Relaxed structures: C2/m TaAs2(10-1) on Pmmn CuTe(001)

3 cells of TaAs2(10-1) on 7 of CuTe(001), with [101] along [120]; the film is strained by +1.7% and −1.5% in the plane and +0.1% along its normal. The learned potential PET-MAD placed the film on the substrate, for up to three pairs of terminations. DFT then relaxed up to 6 Å on each side of the interface, with the rest of the substrate held and the rest of the film rigid, and the same atoms of each slab alone.

The interface (48 As, 28 Cu, 24 Ta and 28 Te atoms), relaxed in r2SCAN+rVV10:
128
Lattice="3.1949 7.9688 0 -9.5846 3.9844 0 0 0 40.32" pbc="T T F"
Te -7.989 3.971 6.729
Te -4.795 3.971 6.729
Te -1.6 3.971 6.729
Te -7.989 7.956 6.729
Te -4.795 7.956 6.729
Te -1.6 7.956 6.729
Te 1.595 7.956 6.729
Cu -1.596 1.978 8.392
Cu -7.986 5.963 8.392
Cu -4.791 5.963 8.392
Cu -1.596 5.963 8.392
Cu 1.599 5.963 8.392
Cu -4.791 9.947 8.392
Cu -1.596 9.947 8.392
Cu -6.384 3.976 8.91
Cu -3.189 3.976 8.91
Cu 0.006 3.976 8.91
Cu -6.384 7.96 8.91
Cu -3.189 7.96 8.91
Cu 0.006 7.96 8.91
Cu -6.384 11.945 8.91
Te -3.198 1.985 10.564
Te -0.003 1.985 10.564
Te -6.393 5.969 10.564
Te -3.198 5.969 10.564
Te -0.003 5.969 10.564
Te -6.393 9.953 10.564
Te -3.198 9.953 10.564
Te -4.833 3.914 13.637
Te -7.874 4.017 13.6
Te -4.764 7.934 13.628
Te -7.831 8.022 13.614
Te -1.573 3.977 13.683
Te -1.648 7.91 13.682
Te 1.726 8.011 13.663
Cu -4.715 9.97 15.245
Cu -1.508 2 15.318
Cu -4.886 5.913 15.269
Cu -1.644 5.945 15.341
Cu -7.735 6.038 15.25
Cu 1.875 6.004 15.272
Cu -1.754 9.906 15.31
Cu 0.154 4.004 15.683
Cu 0.043 7.959 15.684
Cu -3.268 3.9 15.759
Cu -9.349 4.08 15.797
Cu -6.446 3.956 15.939
Cu -3.329 7.9 15.891
Cu -6.172 8.008 15.943
Te 0.141 5.984 17.309
Te -3.2 1.901 17.392
Te 0.108 2.112 17.425
Te -3.239 5.826 17.456
Te -6.24 10.099 17.496
Te -6.366 5.991 17.567
Te -3.169 9.892 17.557
As -4.203 7.333 20.428
As -7.412 8.624 20.425
As -1.011 5.996 20.463
As -5.535 3.969 20.841
As -2.337 2.651 20.894
As -8.736 5.277 20.875
Ta -0.06 3.67 21.603
Ta -3.258 5.006 21.594
Ta -6.45 6.33 21.584
Ta 1.029 6.36 22.142
Ta -2.176 7.698 22.145
Ta -5.363 9.019 22.138
As 0.19 8.895 22.479
As -2.999 10.234 22.464
As -6.197 11.549 22.484
As -1.209 5.454 23.311
As -4.407 6.776 23.307
As -7.598 8.099 23.307
As -0.502 2.554 23.983
As -3.696 3.885 23.979
As -6.891 5.212 23.978
As 1.313 7.107 24.64
As -1.886 8.44 24.641
As -5.078 9.764 24.639
Ta -2.751 1.598 25.127
Ta -5.946 2.928 25.123
Ta -9.14 4.254 25.129
Ta -1.66 4.303 25.713
Ta -4.855 5.631 25.713
Ta -8.05 6.959 25.713
As 0.669 5.437 26.248
As -2.525 6.766 26.248
As -5.72 8.094 26.248
As -0.706 2.05 26.889
As -3.901 3.378 26.889
As -7.096 4.706 26.889
As 0.006 8.454 27.609
As -3.189 9.782 27.609
As -6.384 11.11 27.609
As -1.368 5.066 28.249
As -4.563 6.395 28.249
As -7.758 7.723 28.249
Ta 0.96 6.202 28.785
Ta -2.234 7.53 28.785
Ta -5.429 8.859 28.785
Ta -1.147 0.935 29.367
Ta -4.342 2.263 29.367
Ta -7.537 3.591 29.367
As -2.013 3.394 29.861
As -5.207 4.722 29.861
As -8.402 6.05 29.861
As -0.191 7.974 30.522
As -3.386 9.302 30.522
As -6.581 10.631 30.522
As 0.51 5.059 31.162
As -2.684 6.387 31.162
As -5.879 7.715 31.162
As -0.874 1.635 32.019
As -4.069 2.964 32.019
As -7.263 4.292 32.019
Ta -1.711 4.175 32.347
Ta -4.906 5.503 32.347
Ta -8.101 6.831 32.347
Ta -0.629 6.864 32.889
Ta -3.824 8.193 32.889
Ta -7.019 9.521 32.889
As 1.663 7.883 33.605
As -1.532 9.211 33.605
As -4.726 10.539 33.605
As 0.317 4.573 34.047
As -2.878 5.901 34.047
As -6.073 7.229 34.047

The strained slab of C2/m TaAs2(10-1) alone (48 As and 24 Ta atoms), relaxed in r2SCAN+rVV10:
72
Lattice="3.1949 7.9688 0 -9.5846 3.9844 0 0 0 26.88" pbc="T T F"
As -0.947 5.98 6.595
As -4.142 7.308 6.595
As -7.337 8.636 6.595
As -2.298 2.651 7.075
As -5.494 3.979 7.075
As -8.688 5.307 7.074
Ta -0.008 3.684 7.782
Ta -3.203 5.013 7.782
Ta -6.398 6.341 7.782
Ta 1.075 6.37 8.316
Ta -2.119 7.698 8.316
Ta -5.314 9.027 8.316
As 0.238 8.907 8.672
As -2.957 10.235 8.672
As -6.152 11.563 8.672
As -1.156 5.461 9.495
As -4.35 6.789 9.495
As -7.545 8.117 9.495
As -0.449 2.568 10.172
As -3.644 3.896 10.172
As -6.839 5.224 10.172
As 1.363 7.118 10.825
As -1.832 8.446 10.825
As -5.027 9.774 10.825
Ta -2.698 1.61 11.317
Ta -5.893 2.938 11.317
Ta -9.088 4.266 11.317
Ta -1.607 4.315 11.904
Ta -4.802 5.643 11.904
Ta -7.997 6.971 11.904
As 0.723 5.45 12.439
As -2.472 6.778 12.439
As -5.667 8.107 12.439
As -0.652 2.062 13.08
As -3.847 3.39 13.08
As -7.042 4.718 13.08
As 0.059 8.466 13.8
As -3.136 9.795 13.8
As -6.33 11.123 13.8
As -1.315 5.079 14.44
As -4.51 6.407 14.44
As -7.705 7.735 14.44
Ta 1.014 6.215 14.976
Ta -2.181 7.543 14.976
Ta -5.376 8.871 14.976
Ta -1.094 0.947 15.557
Ta -4.289 2.276 15.557
Ta -7.483 3.604 15.557
As -1.959 3.406 16.051
As -5.154 4.734 16.051
As -8.349 6.062 16.051
As -0.138 7.987 16.713
As -3.333 9.315 16.713
As -6.528 10.643 16.713
As 0.564 5.072 17.353
As -2.631 6.4 17.353
As -5.826 7.728 17.353
As -0.82 1.648 18.21
As -4.015 2.976 18.21
As -7.21 4.304 18.21
Ta -1.658 4.188 18.538
Ta -4.853 5.516 18.538
Ta -8.048 6.844 18.538
Ta -0.576 6.877 19.079
Ta -3.771 8.205 19.079
Ta -6.966 9.533 19.079
As 1.717 7.895 19.796
As -1.478 9.223 19.796
As -4.673 10.552 19.796
As 0.37 4.586 20.238
As -2.825 5.914 20.238
As -6.02 7.242 20.238
